Relaxed structures: Fm-3m SrO(100) on Fm-3m SrTe(100)

8 cells of SrO(100) on 5 of SrTe(100), with [010] along [01-3]; the film is strained by +2.6% and +2.6% in the plane and −1.1% along its normal. The learned potential PET-MAD placed the film on the substrate, for up to three pairs of terminations. DFT then relaxed up to 6 Å on each side of the interface, with the rest of the substrate held and the rest of the film rigid, and the same atoms of each slab alone.

The interface (56 O, 86 Sr and 30 Te atoms), relaxed in r2SCAN+rVV10:
172
Lattice="4.723 9.446 0 -9.446 4.723 0 0 0 50.4" pbc="T T F"
Te -9.442 4.727 7.595
Te -4.719 4.727 7.595
Te 0.004 4.727 7.595
Te -4.719 9.45 7.595
Te 0.004 9.45 7.595
Sr -2.355 2.364 7.721
Sr -7.078 7.087 7.721
Sr -2.355 7.087 7.721
Sr 2.368 7.087 7.721
Sr -2.355 11.81 7.721
Sr -9.439 4.728 10.937
Sr -4.716 4.728 10.937
Sr 0.007 4.728 10.937
Sr -4.716 9.45 10.937
Sr 0.007 9.45 10.937
Te -2.358 2.365 10.98
Te -7.081 7.089 10.98
Te -2.358 7.089 10.98
Te 2.365 7.089 10.98
Te -2.358 11.812 10.98
Te 0 0 14.287
Sr -2.361 2.361 14.287
Te -4.723 4.723 14.287
Te 0 4.723 14.287
Sr -7.085 7.085 14.287
Sr -2.361 7.085 14.287
Sr 2.361 7.085 14.287
Te -4.723 9.446 14.287
Te 0 9.446 14.287
Sr -2.362 11.808 14.287
Sr 0 0 17.627
Te -2.361 2.361 17.627
Sr -4.723 4.723 17.627
Sr 0 4.723 17.627
Te -7.085 7.085 17.627
Te -2.361 7.085 17.627
Te 2.361 7.085 17.627
Sr -4.723 9.446 17.627
Sr 0 9.446 17.627
Te -2.362 11.808 17.627
Te -4.718 4.724 20.899
Te -0.016 4.726 20.903
Sr 2.415 7.075 20.923
Te -0.006 9.449 20.895
Sr -2.429 11.819 20.926
Te -0.013 0.021 21.035
Sr -2.352 2.332 20.962
Sr -7.091 7.084 20.987
Sr -2.378 7.119 20.966
Te -4.723 9.429 21.037
Sr 0.05 4.632 24.07
Sr -4.78 4.815 24.062
Sr -0.008 9.449 24.068
Te 2.284 7.023 24.203
Te -2.305 11.877 24.211
Te -2.459 2.386 24.367
Te -7.094 7.084 24.394
Te -2.279 7.065 24.373
Sr 4.556 9.314 24.67
Sr -4.584 9.593 24.665
O 4.292 9.078 27.128
O -4.338 9.854 27.124
Sr 0.541 1.995 27.55
Sr 2.761 6.451 27.466
Sr -1.809 8.826 27.549
Sr -2.81 12.489 27.468
Sr -5.33 7.503 27.555
Sr 1.741 10.127 27.552
Sr -4.053 4.094 27.695
O 1.565 4.299 27.676
O -6.348 5.195 27.688
Sr -0.733 5.417 27.682
O 0.512 7.8 27.677
O -0.571 11.145 27.684
O -1.723 3.045 27.797
O -3.064 6.455 27.798
O 2.972 6.561 30.022
Sr 4.136 8.89 30.043
O -3.034 12.384 30.029
O 0.592 1.771 30.082
Sr 1.74 4.181 30.104
Sr -6.524 5.325 30.109
O -5.377 7.735 30.084
Sr 0.578 7.73 30.106
O -1.868 8.912 30.081
O 1.808 10.042 30.081
Sr -4.195 10.062 30.05
Sr -0.635 11.214 30.11
Sr -1.781 2.968 30.172
O -4.161 4.113 30.157
O -0.62 5.398 30.153
Sr -3 6.539 30.174
Sr 0.563 1.802 32.654
O -1.799 2.983 32.654
Sr -4.16 4.164 32.654
O 1.744 4.164 32.654
O -6.522 5.345 32.654
Sr -0.618 5.345 32.654
O -2.98 6.525 32.654
Sr 2.924 6.525 32.654
Sr -5.341 7.706 32.654
O 0.563 7.706 32.654
Sr -1.799 8.887 32.654
O 4.105 8.887 32.654
O -4.16 10.068 32.654
Sr 1.744 10.068 32.654
O -0.618 11.248 32.654
Sr -2.979 12.429 32.654
O 0.563 1.802 35.2
Sr -1.799 2.983 35.2
O -4.16 4.164 35.2
Sr 1.744 4.164 35.2
Sr -6.522 5.345 35.2
O -0.618 5.345 35.2
Sr -2.98 6.525 35.2
O 2.924 6.525 35.2
O -5.341 7.706 35.2
Sr 0.563 7.706 35.2
O -1.799 8.887 35.2
Sr 4.105 8.887 35.2
Sr -4.16 10.068 35.2
O 1.744 10.068 35.2
Sr -0.618 11.248 35.2
O -2.979 12.429 35.2
Sr 0.563 1.802 37.747
O -1.799 2.983 37.747
Sr -4.16 4.164 37.747
O 1.744 4.164 37.747
O -6.522 5.345 37.747
Sr -0.618 5.345 37.747
O -2.98 6.525 37.747
Sr 2.924 6.525 37.747
Sr -5.341 7.706 37.747
O 0.563 7.706 37.747
Sr -1.799 8.887 37.747
O 4.105 8.887 37.747
O -4.16 10.068 37.747
Sr 1.744 10.068 37.747
O -0.618 11.248 37.747
Sr -2.979 12.429 37.747
O 0.558 1.801 40.301
Sr -1.797 2.985 40.296
O -4.165 4.163 40.301
Sr 1.745 4.166 40.296
Sr -6.52 5.347 40.296
O -0.623 5.343 40.301
Sr -2.978 6.528 40.296
O 2.92 6.524 40.301
O -5.346 7.705 40.301
Sr 0.564 7.708 40.296
O -1.803 8.886 40.301
Sr 4.106 8.889 40.296
Sr -4.159 10.07 40.296
O 1.739 10.067 40.301
Sr -0.617 11.251 40.296
O -2.984 12.428 40.301
O -1.801 2.975 42.749
O 1.741 4.156 42.749
O -6.524 5.337 42.749
O -2.982 6.517 42.749
O 0.561 7.698 42.749
O 4.103 8.879 42.749
O -4.162 10.06 42.749
O -0.62 11.24 42.749
Sr 0.561 1.802 42.805
Sr -4.162 4.163 42.805
Sr -0.62 5.344 42.805
Sr 2.922 6.525 42.805
Sr -5.343 7.705 42.805
Sr -1.801 8.886 42.805
Sr 1.742 10.067 42.805
Sr -2.981 12.428 42.805

The strained slab of Fm-3m SrO(100) alone (56 O and 56 Sr atoms), relaxed in r2SCAN+rVV10:
112
Lattice="4.723 9.446 0 -9.446 4.723 0 0 0 28.8" pbc="T T F"
Sr 0.562 1.802 6.806
Sr -4.161 4.164 6.806
Sr -0.619 5.345 6.806
Sr 2.923 6.525 6.806
Sr -5.342 7.706 6.806
Sr -1.8 8.887 6.806
Sr 1.742 10.068 6.806
Sr -2.981 12.429 6.806
O -1.8 2.979 6.857
O 1.743 4.16 6.857
O -6.523 5.341 6.857
O -2.98 6.521 6.857
O 0.562 7.702 6.857
O 4.104 8.883 6.857
O -4.161 10.064 6.857
O -0.619 11.245 6.857
O 0.562 1.802 9.289
Sr -1.8 2.983 9.314
O -4.161 4.163 9.289
Sr 1.742 4.163 9.314
Sr -6.523 5.344 9.314
O -0.619 5.344 9.289
Sr -2.981 6.525 9.314
O 2.923 6.525 9.289
O -5.342 7.706 9.289
Sr 0.562 7.706 9.314
O -1.8 8.886 9.289
Sr 4.104 8.886 9.314
Sr -4.161 10.067 9.314
O 1.743 10.067 9.289
Sr -0.619 11.248 9.314
O -2.981 12.429 9.289
Sr 0.563 1.802 11.854
O -1.799 2.983 11.854
Sr -4.16 4.164 11.854
O 1.744 4.164 11.854
O -6.522 5.345 11.854
Sr -0.618 5.345 11.854
O -2.98 6.525 11.854
Sr 2.924 6.525 11.854
Sr -5.341 7.706 11.854
O 0.563 7.706 11.854
Sr -1.799 8.887 11.854
O 4.105 8.887 11.854
O -4.16 10.068 11.854
Sr 1.744 10.068 11.854
O -0.618 11.248 11.854
Sr -2.979 12.429 11.854
O 0.563 1.802 14.4
Sr -1.799 2.983 14.4
O -4.16 4.164 14.4
Sr 1.744 4.164 14.4
Sr -6.522 5.345 14.4
O -0.618 5.345 14.4
Sr -2.98 6.525 14.4
O 2.924 6.525 14.4
O -5.341 7.706 14.4
Sr 0.563 7.706 14.4
O -1.799 8.887 14.4
Sr 4.105 8.887 14.4
Sr -4.16 10.068 14.4
O 1.744 10.068 14.4
Sr -0.618 11.248 14.4
O -2.979 12.429 14.4
Sr 0.563 1.802 16.947
O -1.799 2.983 16.947
Sr -4.16 4.164 16.947
O 1.744 4.164 16.947
O -6.522 5.345 16.947
Sr -0.618 5.345 16.947
O -2.98 6.525 16.947
Sr 2.924 6.525 16.947
Sr -5.341 7.706 16.947
O 0.563 7.706 16.947
Sr -1.799 8.887 16.947
O 4.105 8.887 16.947
O -4.16 10.068 16.947
Sr 1.744 10.068 16.947
O -0.618 11.248 16.947
Sr -2.979 12.429 16.947
O 0.558 1.801 19.501
Sr -1.797 2.985 19.496
O -4.165 4.163 19.501
Sr 1.745 4.166 19.496
Sr -6.52 5.347 19.496
O -0.623 5.343 19.501
Sr -2.978 6.528 19.496
O 2.92 6.524 19.501
O -5.346 7.705 19.501
Sr 0.564 7.708 19.496
O -1.803 8.886 19.501
Sr 4.106 8.889 19.496
Sr -4.159 10.07 19.496
O 1.739 10.067 19.501
Sr -0.617 11.251 19.496
O -2.984 12.428 19.501
O -1.801 2.975 21.949
O 1.741 4.156 21.949
O -6.524 5.337 21.949
O -2.982 6.517 21.949
O 0.561 7.698 21.949
O 4.103 8.879 21.949
O -4.162 10.06 21.949
O -0.62 11.24 21.949
Sr 0.561 1.802 22.005
Sr -4.162 4.163 22.005
Sr -0.62 5.344 22.005
Sr 2.922 6.525 22.005
Sr -5.343 7.705 22.005
Sr -1.801 8.886 22.005
Sr 1.742 10.067 22.005
Sr -2.981 12.428 22.005
